Relaxed structures from a DFT study of Co substituting for Si at the coincidence interface of B20 CoSi(001) with Ru(0001)

They can include metastable forms and reference structures, such as a clean host or a free molecule. Learned potentials proposed many of the starting structures, and made any amorphous part.

A slab (Co61Ru60Si59, net moment 10.6 μB), relaxed in r2SCAN with the first 35 atoms held:
180
Lattice="8.7644 4.3822 0 -4.3822 8.7644 0 0 0 33.05" pbc="T T F"
Ru 1.381 4.234 12.715
Ru 6.152 5.039 12.69
Ru -1.704 7.624 12.703
Ru 2.967 8.652 12.695
Ru 4.85 10.353 12.693
Ru 2.334 11.246 12.71
Ru 2.068 1.656 12.791
Ru 4.05 3.344 12.825
Ru -1.215 5.095 12.826
Ru 0.808 6.862 12.789
Ru 5.459 7.745 12.759
Ru -0.606 2.473 12.948
Ru 0.221 9.456 12.897
Ru 3.491 5.972 13.019
Ru 4.301 12.973 13.023
Si -2.846 5.906 14.739
Co 2.367 3.61 14.833
Co 6.685 3.731 14.821
Si 1.518 5.778 14.766
Si 5.727 5.969 14.778
Co 2.265 7.986 14.801
Co -2.191 8.228 14.836
Si 1.44 10.272 14.757
Si 1.256 1.531 14.917
Co 6.71 8.083 14.86
Si 0.047 8.065 15.22
Si 0.102 3.701 15.255
Si 4.454 8.05 15.285
Si 4.497 3.641 15.475
Co 3.595 10.253 15.525
Si 4.423 12.406 15.517
Co -0.761 5.935 15.567
Co -0.76 10.262 15.617
Co 3.602 5.895 15.703
Co 7.911 5.92 15.659
Ru 3.559 1.848 6.515
Ru 0.938 2.722 6.538
Ru -1.685 3.59 6.514
Ru 5.607 3.609 6.527
Ru 2.986 4.474 6.525
Ru 0.352 5.345 6.526
Ru 7.66 5.352 6.518
Ru -2.261 6.231 6.516
Ru 5.024 6.222 6.523
Ru 2.401 7.101 6.514
Ru -0.224 7.974 6.513
Ru -2.86 8.869 6.523
Ru 4.44 8.851 6.514
Ru 1.824 9.735 6.506
Ru 3.861 11.489 6.497
Ru 0.264 9.476 8.542
Ru 4.935 10.357 8.539
Ru 2.021 1.569 8.588
Ru -0.616 2.452 8.569
Ru 4.048 3.336 8.559
Ru 1.441 4.206 8.585
Ru -1.198 5.064 8.564
Ru 6.119 5.086 8.575
Ru 3.47 5.956 8.578
Ru 0.857 6.834 8.563
Ru -1.781 7.71 8.556
Ru 5.536 7.702 8.555
Ru 2.885 8.577 8.551
Ru 2.316 11.213 8.555
Ru 4.366 12.985 8.56
Ru 5.598 3.591 10.648
Ru -0.217 8.007 10.644
Ru 4.456 8.858 10.617
Ru 3.862 11.544 10.65
Ru 3.6 1.861 10.687
Ru 0.914 2.722 10.715
Ru -1.683 3.592 10.719
Ru 3.012 4.502 10.732
Ru 0.328 5.379 10.673
Ru 7.723 5.372 10.716
Ru -2.267 6.214 10.656
Ru 5.006 6.242 10.69
Ru 2.413 7.102 10.719
Ru -2.85 8.847 10.721
Ru 1.802 9.727 10.663
Co 1.345 4.911 16.89
Co 5.729 4.957 16.925
Si -2.145 7.191 16.93
Co 1.353 9.3 16.872
Co 5.711 9.34 16.881
Si 2.246 11.552 16.942
Si 2.247 2.774 16.977
Si 2.215 7.155 16.963
Si 6.6 7.202 16.972
Co -3.054 9.341 16.971
Si -0.788 4.981 17.713
Si -0.775 9.348 17.739
Si 3.592 9.362 17.72
Co 0.101 2.737 17.847
Co 4.497 2.719 17.817
Si 3.605 4.974 17.783
Si 7.959 4.988 17.774
Co 0.091 7.103 17.823
Co 4.467 11.487 17.811
Co 4.487 7.122 17.856
Co 2.275 3.664 19.092
Co 6.662 3.652 19.096
Si 1.404 5.798 19.144
Co -2.098 8.037 19.092
Co 2.293 8.045 19.078
Co 6.657 8.069 19.09
Si 1.415 10.177 19.131
Si 5.781 10.191 19.146
Si 1.409 1.419 19.171
Si 5.794 5.804 19.165
Si 0.033 3.619 19.968
Si 4.421 3.614 19.959
Co -0.843 5.852 20.01
Co 3.55 5.857 20.009
Co 7.923 5.856 20.023
Si 0.029 7.985 19.956
Si 4.413 8.01 19.981
Co -0.834 10.233 20.019
Co 3.543 10.247 20.026
Si 4.421 12.375 19.967
Co 1.358 9.273 21.23
Si 2.219 2.796 21.338
Co 1.356 4.941 21.288
Co 5.743 4.925 21.302
Si 2.244 7.167 21.342
Si 6.615 7.186 21.349
Co -3.016 9.299 21.302
Co 5.727 9.32 21.308
Si -2.136 7.176 21.351
Si 2.209 11.521 21.392
Si 3.595 4.995 22.15
Co 0.089 2.753 22.212
Co 4.411 2.796 22.177
Si -0.774 4.992 22.158
Si 7.999 4.993 22.154
Co 0.11 7.126 22.217
Co 4.478 7.125 22.229
Si -0.719 9.379 22.183
Si 3.552 9.397 22.195
Co 4.494 11.517 22.239
Co 2.307 3.676 23.492
Co 6.727 3.701 23.488
Co 2.337 8.001 23.517
Co -2.071 8.068 23.489
Co 6.697 8.057 23.497
Co 1.386 10.224 23.524
Si 1.395 1.433 23.557
Si 1.414 5.807 23.565
Si 5.808 5.816 23.556
Si 5.811 10.192 23.566
Si 0.056 3.615 24.379
Si 4.458 3.566 24.361
Co 3.559 5.838 24.384
Co -0.825 5.854 24.386
Co 7.94 5.853 24.397
Si 0.085 8.04 24.356
Si 4.457 7.981 24.391
Co -0.9 10.236 24.405
Co 3.596 10.204 24.398
Si 4.448 12.378 24.392
Co 5.799 4.899 25.639
Co 1.419 4.905 25.661
Co -2.975 9.289 25.677
Co 1.443 9.269 25.719
Co 5.809 9.286 25.672
Si 2.266 11.496 25.848
Si 2.283 2.766 25.949
Si -2.101 7.14 25.931
Si 2.304 7.128 25.954
Si 6.68 7.136 25.957
Co 0.097 2.71 26.514
Co 4.477 2.692 26.506
Si -0.728 4.918 26.549
Si 3.659 4.887 26.53
Co 0.095 7.086 26.488
Co 4.498 7.059 26.506
Co 4.461 11.463 26.519
Si 8.024 4.92 26.557
Si -0.727 9.287 26.565
Si 3.675 9.267 26.571

A slab (Co61Ru60Si59, net moment 15.9 μB), relaxed in r2SCAN with the first 35 atoms held:
180
Lattice="8.7644 4.3822 0 -4.3822 8.7644 0 0 0 33.05" pbc="T T F"
Ru 1.381 4.234 12.715
Ru 6.152 5.039 12.69
Ru -1.704 7.624 12.703
Ru 2.967 8.652 12.695
Ru 4.85 10.353 12.693
Ru 2.334 11.246 12.71
Ru 2.068 1.656 12.791
Ru 4.05 3.344 12.825
Ru -1.215 5.095 12.826
Ru 0.808 6.862 12.789
Ru 5.459 7.745 12.759
Ru -0.606 2.473 12.948
Ru 0.221 9.456 12.897
Ru 3.491 5.972 13.019
Ru 4.301 12.973 13.023
Si -2.846 5.906 14.739
Co 2.367 3.61 14.833
Co 6.685 3.731 14.821
Si 1.518 5.778 14.766
Si 5.727 5.969 14.778
Co 2.265 7.986 14.801
Co -2.191 8.228 14.836
Si 1.44 10.272 14.757
Si 1.256 1.531 14.917
Co 6.71 8.083 14.86
Si 0.047 8.065 15.22
Si 0.102 3.701 15.255
Si 4.454 8.05 15.285
Si 4.497 3.641 15.475
Co 3.595 10.253 15.525
Si 4.423 12.406 15.517
Co -0.761 5.935 15.567
Co -0.76 10.262 15.617
Co 3.602 5.895 15.703
Co 7.911 5.92 15.659
Ru 3.56 1.848 6.515
Ru 0.938 2.723 6.538
Ru -1.685 3.59 6.514
Ru 5.607 3.609 6.527
Ru 2.986 4.475 6.525
Ru 0.352 5.346 6.526
Ru 7.66 5.352 6.518
Ru -2.261 6.231 6.516
Ru 5.024 6.222 6.523
Ru 2.401 7.102 6.514
Ru -0.224 7.974 6.512
Ru -2.86 8.87 6.523
Ru 4.44 8.851 6.514
Ru 1.824 9.736 6.506
Ru 3.861 11.489 6.497
Ru 0.265 9.476 8.542
Ru 4.935 10.357 8.539
Ru 2.021 1.57 8.588
Ru -0.616 2.453 8.57
Ru 4.048 3.336 8.559
Ru 1.441 4.206 8.586
Ru -1.198 5.064 8.564
Ru 6.119 5.086 8.575
Ru 3.471 5.956 8.578
Ru 0.858 6.834 8.563
Ru -1.781 7.71 8.556
Ru 5.536 7.702 8.555
Ru 2.885 8.577 8.551
Ru 2.316 11.214 8.555
Ru 4.367 12.985 8.56
Ru 5.598 3.591 10.648
Ru -0.217 8.008 10.643
Ru 4.457 8.858 10.617
Ru 3.6 1.861 10.687
Ru 0.913 2.722 10.715
Ru -1.683 3.592 10.719
Ru 3.012 4.503 10.732
Ru 0.329 5.38 10.673
Ru 7.723 5.372 10.716
Ru -2.267 6.215 10.656
Ru 5.007 6.242 10.691
Ru 2.413 7.103 10.72
Ru -2.85 8.847 10.721
Ru 1.803 9.727 10.663
Ru 3.862 11.544 10.65
Co 1.343 4.904 16.893
Co 5.731 4.956 16.925
Si -2.145 7.195 16.93
Co 1.363 9.299 16.869
Co 5.716 9.342 16.875
Si 2.245 11.552 16.942
Si 2.254 2.773 16.976
Si 2.227 7.16 16.967
Si 6.598 7.202 16.973
Co -3.053 9.344 16.97
Si -0.788 4.986 17.717
Si -0.772 9.35 17.738
Si 3.591 9.355 17.721
Co 0.106 2.742 17.848
Co 4.501 2.721 17.821
Si 3.612 4.977 17.787
Si 7.959 4.988 17.771
Co 0.099 7.111 17.812
Co 4.468 11.485 17.805
Co 4.488 7.127 17.852
Co 2.274 3.668 19.09
Co 6.658 3.658 19.094
Si 1.398 5.801 19.147
Co -2.099 8.04 19.091
Co 2.27 8.047 19.089
Co 6.658 8.066 19.091
Si 1.41 10.177 19.143
Si 5.787 10.192 19.139
Si 1.406 1.419 19.166
Si 5.786 5.805 19.165
Si 0.029 3.619 19.97
Si 4.424 3.608 19.968
Co -0.838 5.851 20.008
Co 3.542 5.851 20.018
Co 7.92 5.853 20.022
Si 0.035 7.995 19.961
Si 4.411 8.005 19.969
Co -0.834 10.235 20.013
Co 3.545 10.238 20.011
Si 4.42 12.372 19.955
Si 2.224 2.788 21.339
Co 1.358 4.933 21.291
Co 5.742 4.928 21.305
Si -2.155 7.169 21.337
Si 2.222 7.174 21.341
Si 6.603 7.177 21.345
Co -3.034 9.305 21.291
Co 1.36 9.317 21.294
Co 5.732 9.321 21.295
Si 2.229 11.553 21.348
Si -0.782 4.981 22.144
Si 3.599 4.984 22.15
Si -0.779 9.369 22.148
Co 0.082 2.743 22.204
Co 4.468 2.743 22.221
Si 7.985 4.981 22.161
Co 0.085 7.133 22.204
Co 4.46 7.126 22.217
Si 3.597 9.366 22.157
Co 4.47 11.498 22.233
Si 1.396 1.436 23.546
Co 2.305 3.667 23.478
Co 6.704 3.663 23.501
Si 1.405 5.809 23.542
Co 2.295 8.05 23.489
Co 6.674 8.048 23.477
Co -2.091 8.07 23.46
Si 5.792 5.813 23.554
Si 1.402 10.188 23.556
Si 5.801 10.208 23.596
Co -0.802 5.813 24.336
Si 0.042 3.607 24.35
Si 4.421 3.609 24.369
Co 3.527 5.844 24.377
Co 7.921 5.848 24.384
Si 0.001 7.985 24.378
Si 4.418 7.982 24.365
Co -0.861 10.245 24.38
Co 3.526 10.23 24.396
Si 4.464 12.356 24.402
Co 1.386 4.907 25.644
Co 5.769 4.906 25.642
Co 1.369 9.283 25.646
Co -3.019 9.34 25.671
Co 5.731 9.262 25.655
Si 2.258 2.787 25.947
Si 2.258 7.136 25.926
Si 6.631 7.135 25.925
Co -2.101 7.152 25.859
Si 2.245 11.526 25.904
Co 0.056 2.732 26.492
Co 4.452 2.695 26.5
Si -0.813 4.906 26.482
Si 3.615 4.894 26.536
Co 0.081 7.068 26.525
Co 4.443 7.054 26.503
Si -0.793 9.29 26.54
Co 4.424 11.463 26.545
Si 7.975 4.941 26.556
Si 3.585 9.244 26.551
